Relaxed structures: P-6m2 WC(10-10) on C2/c Y2SiO5(10-1)

10 cells of WC(10-10) on 1 of Y2SiO5(10-1), with [2-423] along [010]; the film is strained by +3.9% and −2.1% in the plane and −0.5% along its normal. The learned potential PET-MAD placed the film on the substrate, for up to three pairs of terminations. DFT then relaxed up to 6 Å on each side of the interface, with the rest of the substrate held and the rest of the film rigid, and the same atoms of each slab alone.

The interface (50 C, 80 O, 16 Si, 50 W and 32 Y atoms), relaxed in r2SCAN+rVV10:
228
Lattice="6.704 0 0 0 12.4875 0 0 0 46.08" pbc="T T F"
O 0.395 9.418 7.029
O 2.984 3.178 7.055
O 1.784 0.654 7.191
O 1.585 6.897 7.195
Y 1.655 11.051 7.748
Y 1.71 4.808 7.754
Si 2.59 1.858 7.905
Si 0.768 8.102 7.893
O 6.327 4.35 7.984
O 3.739 10.589 7.985
O 3.911 1.316 8.742
Y 5.967 2.315 8.698
O 6.143 7.563 8.72
Y 4.083 8.552 8.7
O 1.522 2.506 9.019
O 1.824 8.751 9.02
O 6.327 0.091 9.387
O 3.731 6.327 9.387
Y 5.83 5.545 9.79
Y 4.233 11.784 9.794
O 1.383 5.298 9.967
O 1.971 11.54 9.963
O 5.968 3.351 10.581
Si 2.751 5.924 10.627
O 4.085 9.591 10.582
Si 0.605 12.168 10.623
Y 1.646 3.095 11.157
Y 1.706 9.342 11.157
O 3.372 4.613 11.362
O 6.68 10.858 11.354
O 0.918 0.916 11.593
O 2.44 7.162 11.593
O 5.743 5.852 12.111
O 4.314 12.095 12.113
O 3.344 2.121 12.398
O 0.009 8.365 12.398
Y 5.062 3.652 12.589
Y 4.994 9.896 12.589
Si 3.963 0.807 13.14
O 0.649 3.321 13.069
Si 6.093 7.051 13.14
O 2.703 9.565 13.069
Y 0.849 1.166 13.812
Y 2.503 7.409 13.812
O 5.29 1.431 13.884
O 4.766 7.675 13.884
O 2.914 0.32 14.287
O 0.438 6.564 14.287
O 2.914 5.276 14.487
O 0.438 11.52 14.487
O 5.29 4.165 14.889
O 4.766 10.408 14.889
Y 0.849 4.43 14.962
Y 2.503 10.674 14.962
Si 3.963 4.789 15.633
Si 6.093 11.032 15.633
O 0.649 2.274 15.704
O 2.703 8.518 15.704
Y 5.062 1.943 16.185
Y 4.994 8.187 16.185
O 3.344 3.474 16.376
O 0.009 9.718 16.376
O 4.334 6.005 16.627
O 5.722 12.249 16.627
O 0.982 4.715 17.213
O 2.37 10.959 17.213
O 3.361 1.002 17.464
O 6.695 7.246 17.464
Y 1.642 2.533 17.655
Y 1.71 8.777 17.655
O 6.055 2.202 18.136
O 4.001 8.446 18.136
Si 0.611 5.932 18.207
Si 2.741 12.175 18.207
Y 5.855 0.046 18.878
Y 4.201 6.29 18.878
O 1.414 0.312 18.951
O 1.938 6.556 18.951
O 6.266 5.444 19.353
O 3.79 11.688 19.353
O 3.79 4.157 19.553
O 6.266 10.4 19.553
O 1.414 3.046 19.956
Y 5.855 3.311 20.028
O 1.938 9.289 19.956
Y 4.201 9.555 20.028
Si 2.741 3.669 20.7
Si 0.611 9.913 20.7
O 6.055 1.155 20.771
O 4.001 7.399 20.771
Y 1.642 0.824 21.251
Y 1.71 7.068 21.251
O 3.37 2.343 21.434
O 6.678 8.606 21.437
O 2.396 4.868 21.728
O 0.981 11.141 21.685
O 5.806 3.529 22.242
O 4.205 9.789 22.272
O 0.003 6.101 22.436
O 3.249 12.325 22.645
Y 5.075 1.353 22.669
Y 4.969 7.617 22.684
Si 6.118 4.786 23.18
O 0.741 1.233 23.261
O 2.623 7.342 23.282
Si 4.02 11.02 23.28
O 4.746 5.385 23.845
O 5.442 11.674 23.756
Y 1.07 11.542 23.976
Y 2.507 5.177 24.057
O 0.377 4.399 24.446
O 3.178 10.653 24.643
O 0.585 9.507 24.673
O 5.134 1.892 24.818
O 4.865 8.192 24.871
Y 0.68 2.206 25.231
O 2.8 3.139 25.179
Y 2.537 8.311 25.257
Si 6.174 8.822 25.639
O 0.432 0.113 25.794
O 3.113 6.28 25.812
Si 4.137 2.59 25.924
Y 5.237 5.907 26.04
Y 5.069 12.03 26.036
O 0.261 7.472 26.113
O 5.102 3.703 26.64
O 5.575 9.92 26.687
O 3.818 1.28 26.849
C 0.639 4.393 28.44
C 3.297 9.324 28.415
C 6.055 1.856 28.512
C 4.639 5.685 28.49
C 0.681 10.607 28.549
C 4.657 11.847 28.472
C 1.946 0.608 28.631
C 3.252 3.165 28.555
C 1.966 6.881 28.586
C 6.019 8.053 28.641
W 5.306 3.761 29.013
W 5.344 9.975 29.034
W 6.656 0.001 29.144
W 3.977 1.244 29.054
W 1.289 2.514 29.129
W 2.643 5.006 29.137
W 2.67 11.204 29.113
W 6.693 6.225 29.176
W 3.977 7.5 29.163
W 1.308 8.729 29.165
C 3.33 0.002 30.811
C 4.652 2.495 30.77
C 1.969 3.745 30.842
C 5.981 4.981 30.816
C 4.67 8.753 30.818
C 1.987 9.994 30.842
C 6 11.23 30.808
C 0.629 1.246 30.853
C 3.318 6.239 30.852
C 0.639 7.494 30.872
W 5.327 0.621 31.641
W 2.648 1.872 31.645
W 6.663 3.12 31.645
W 3.99 4.364 31.644
W 3.991 10.615 31.645
W 1.306 5.613 31.666
W 5.328 6.863 31.664
W 2.647 8.119 31.666
W 6.665 9.367 31.656
W 1.308 11.859 31.656
C 1.977 0.621 33.326
C 5.999 1.87 33.326
C 3.318 3.119 33.326
C 0.636 4.367 33.326
C 4.658 5.616 33.326
C 1.977 6.865 33.326
C 5.999 8.114 33.326
C 3.318 9.362 33.326
C 0.636 10.611 33.326
C 4.658 11.86 33.326
W 6.667 -0.001 34.159
W 3.986 1.248 34.159
W 1.304 2.497 34.159
W 5.326 3.745 34.159
W 2.645 4.994 34.159
W 6.667 6.243 34.159
W 3.986 7.492 34.159
W 1.304 8.74 34.159
W 5.326 9.989 34.159
W 2.645 11.238 34.159
C 0.631 1.246 35.823
C 4.654 2.495 35.823
C 1.972 3.743 35.823
C 5.995 4.992 35.823
C 3.313 6.241 35.823
C 0.631 7.49 35.823
C 4.654 8.738 35.823
C 1.972 9.987 35.823
C 5.995 11.236 35.823
C 3.313 12.485 35.823
W 5.326 0.624 36.676
W 2.645 1.872 36.676
W 6.667 3.121 36.676
W 3.985 4.37 36.676
W 1.304 5.619 36.676
W 5.326 6.867 36.676
W 2.645 8.116 36.676
W 6.667 9.365 36.676
W 3.985 10.614 36.676
W 1.304 11.862 36.676
C 1.971 0.623 38.377
C 5.993 1.871 38.377
C 3.312 3.12 38.377
C 0.63 4.369 38.377
C 4.652 5.618 38.377
C 1.971 6.866 38.377
C 5.993 8.115 38.377
C 3.312 9.364 38.377
C 0.63 10.613 38.377
C 4.652 11.861 38.377
W 6.665 -0.001 39.085
W 3.983 1.248 39.085
W 1.302 2.497 39.085
W 5.324 3.745 39.085
W 2.643 4.994 39.085
W 6.665 6.243 39.085
W 3.983 7.492 39.085
W 1.302 8.74 39.085
W 5.324 9.989 39.085
W 2.643 11.238 39.085

The strained slab of P-6m2 WC(10-10) alone (50 C and 50 W atoms), relaxed in r2SCAN+rVV10:
100
Lattice="6.704 0 0 0 12.4875 0 0 0 24" pbc="T T F"
C 1.968 0.61 6.712
C 5.99 1.858 6.712
C 3.309 3.107 6.712
C 0.627 4.356 6.712
C 4.649 5.605 6.712
C 1.968 6.853 6.712
C 5.99 8.102 6.712
C 3.309 9.351 6.712
C 0.627 10.6 6.712
C 4.649 11.848 6.712
W 3.979 1.234 7.309
W 1.297 2.483 7.309
W 5.32 3.732 7.309
W 2.638 4.98 7.309
W 6.661 6.229 7.309
W 3.979 7.478 7.309
W 1.297 8.727 7.309
W 5.32 9.975 7.309
W 2.638 11.224 7.309
W 6.661 12.473 7.309
C 0.627 1.234 9.016
C 4.65 2.482 9.016
C 1.968 3.731 9.016
C 5.99 4.98 9.016
C 3.309 6.229 9.016
C 0.627 7.477 9.016
C 4.65 8.726 9.016
C 1.968 9.975 9.016
C 5.99 11.224 9.016
C 3.309 12.473 9.016
W 5.32 0.61 9.84
W 2.639 1.858 9.84
W 6.661 3.107 9.84
W 3.979 4.356 9.84
W 1.298 5.604 9.84
W 5.32 6.853 9.84
W 2.639 8.102 9.84
W 6.661 9.351 9.84
W 3.979 10.6 9.84
W 1.298 11.848 9.84
C 1.969 0.609 11.512
C 5.991 1.857 11.512
C 3.31 3.106 11.512
C 0.628 4.355 11.512
C 4.651 5.604 11.512
C 1.969 6.852 11.512
C 5.991 8.101 11.512
C 3.31 9.35 11.512
C 0.628 10.599 11.512
C 4.651 11.847 11.512
W 3.978 1.235 12.345
W 1.296 2.484 12.345
W 5.319 3.733 12.345
W 2.637 4.982 12.345
W 6.659 6.23 12.345
W 3.978 7.479 12.345
W 1.296 8.728 12.345
W 5.319 9.977 12.345
W 2.637 11.225 12.345
W 6.659 12.474 12.345
C 0.624 1.234 14.009
C 4.646 2.482 14.009
C 1.964 3.731 14.009
C 5.987 4.98 14.009
C 3.305 6.228 14.009
C 0.624 7.477 14.009
C 4.646 8.726 14.009
C 1.964 9.975 14.009
C 5.987 11.223 14.009
C 3.305 12.472 14.009
W 5.318 0.611 14.863
W 2.637 1.86 14.863
W 6.659 3.109 14.863
W 3.978 4.357 14.863
W 1.296 5.606 14.863
W 5.318 6.855 14.863
W 2.637 8.104 14.863
W 6.659 9.352 14.863
W 3.978 10.601 14.863
W 1.296 11.85 14.863
C 1.963 0.61 16.563
C 5.986 1.859 16.563
C 3.304 3.108 16.563
C 0.622 4.356 16.563
C 4.645 5.605 16.563
C 1.963 6.854 16.563
C 5.986 8.103 16.563
C 3.304 9.351 16.563
C 0.622 10.6 16.563
C 4.645 11.849 16.563
W 3.976 1.236 17.271
W 1.294 2.484 17.271
W 5.316 3.733 17.271
W 2.635 4.982 17.271
W 6.657 6.231 17.271
W 3.976 7.479 17.271
W 1.294 8.728 17.271
W 5.316 9.977 17.271
W 2.635 11.225 17.271
W 6.657 12.474 17.271
